Relaxed crystal structures

NaTaCl6 (P42/m), relaxed in r2SCAN+rVV10:
{"group": "P4_2/m", "cell": {"a": 6.205, "c": 10.706}, "sites": [["Na", "2e", 0, 0, 0.25], ["Ta", "2c", 0, 0.5, 0], ["Cl", "4j", 0.2212, 0.191, 0], ["Cl", "8k", 0.2221, 0.654, 0.155]]}

BaHfCl6 (P42/m), relaxed in r2SCAN+rVV10:
{"group": "P4_2/m", "cell": {"a": 6.731, "c": 10.889}, "sites": [["Ba", "2e", 0, 0, 0.25], ["Hf", "2c", 0, 0.5, 0], ["Cl", "4j", 0.1927, 0.1855, 0], ["Cl", "8k", 0.2219, 0.6312, 0.1576]]}

BaThCl6 (P42/m), relaxed in r2SCAN+rVV10:
{"group": "P4_2/m", "cell": {"a": 7.207, "c": 10.924}, "sites": [["Ba", "2e", 0, 0, 0.25], ["Th", "2c", 0, 0.5, 0], ["Cl", "4j", 0.1856, 0.1708, 0], ["Cl", "8k", 0.2159, 0.6504, 0.1727]]}

LuAcCl6 (P42/m), relaxed in r2SCAN+rVV10:
{"group": "P4_2/m", "cell": {"a": 6.802, "c": 10.466}, "sites": [["Ac", "2e", 0, 0, 0.25], ["Lu", "2c", 0, 0.5, 0], ["Cl", "4j", 0.1956, 0.1686, 0], ["Cl", "8k", 0.2196, 0.6564, 0.1707]]}

LuYCl6 (R3), relaxed in r2SCAN:
{"group": "R3", "cell": {"a": 6.811, "c": 18.563}, "sites": [["Y", "3a", 0, 0, 0.3333], ["Lu", "3a", 0, 0, 0.6668], ["Cl", "9b", 0.3682, 0.0063, 0.0792], ["Cl", "9b", 0.6374, 0.0063, 0.9208]]}

LuYCl6 (R-3), relaxed in r2SCAN+rVV10:
{"group": "R-3", "cell": {"a": 6.411, "c": 17.974}, "sites": [["Y", "3a", 0, 0, 0], ["Lu", "3b", 0, 0, 0.5], ["Cl", "18f", 0.3366, 0.3382, 0.0843]]}

LuYCl6 (P21/c), relaxed in r2SCAN+rVV10:
{"group": "P2_1/n", "cell": {"a": 6.498, "b": 7.028, "c": 9.69, "beta": 90.02}, "sites": [["Y", "2b", 0.5, 0, 0], ["Lu", "2c", 0, 0.5, 0], ["Cl", "4e", 0.1472, 0.4584, 0.2468], ["Cl", "4e", 0.6676, 0.326, 0.0721], ["Cl", "4e", 0.6607, 0.3198, 0.4282]]}

LuAlCl6 (C2/c), relaxed in r2SCAN+rVV10:
{"group": "C2/c", "cell": {"a": 11.945, "b": 13.491, "c": 6.421, "beta": 111.37}, "sites": [["Lu", "4e", 0, 0.0745, 0.25], ["Al", "4e", 0, 0.3333, 0.25], ["Cl", "8f", 0.8663, 0.057, 0.8353], ["Cl", "8f", 0.8854, 0.2239, 0.3416], ["Cl", "8f", 0.8902, 0.4074, 0.9622]]}

LuYCl6 (Amm2), relaxed in r2SCAN+rVV10:
{"group": "Amm2", "cell": {"a": 8.451, "b": 3.729, "c": 11.817}, "sites": [["Y", "2a", 0, 0, 0.244], ["Lu", "2b", 0.5, 0, 0.7578], ["Cl", "2a", 0, 0, 0.5853], ["Cl", "2b", 0.5, 0, 0.4117], ["Cl", "4c", 0.3195, 0, 0.1494], ["Cl", "4c", 0.1849, 0, 0.8533]]}

LuYCl6 (P-6), relaxed in r2SCAN+rVV10:
{"group": "P-6", "cell": {"a": 7.454, "c": 3.871}, "sites": [["Y", "1c", "1/3", "2/3", 0], ["Lu", "1f", "2/3", "1/3", 0.5], ["Cl", "3j", 0.3976, 0.3005, 0], ["Cl", "3k", 0.61, 0.7024, 0.5]]}

LuYCl6 (Amm2), relaxed in r2SCAN:
{"group": "Amm2", "cell": {"a": 8.523, "b": 3.735, "c": 12.348}, "sites": [["Y", "2a", 0, 0, 0.244], ["Lu", "2b", 0.5, 0, 0.7584], ["Cl", "2a", 0, 0, 0.5923], ["Cl", "2b", 0.5, 0, 0.4055], ["Cl", "4c", 0.3206, 0, 0.1541], ["Cl", "4c", 0.1835, 0, 0.8495]]}
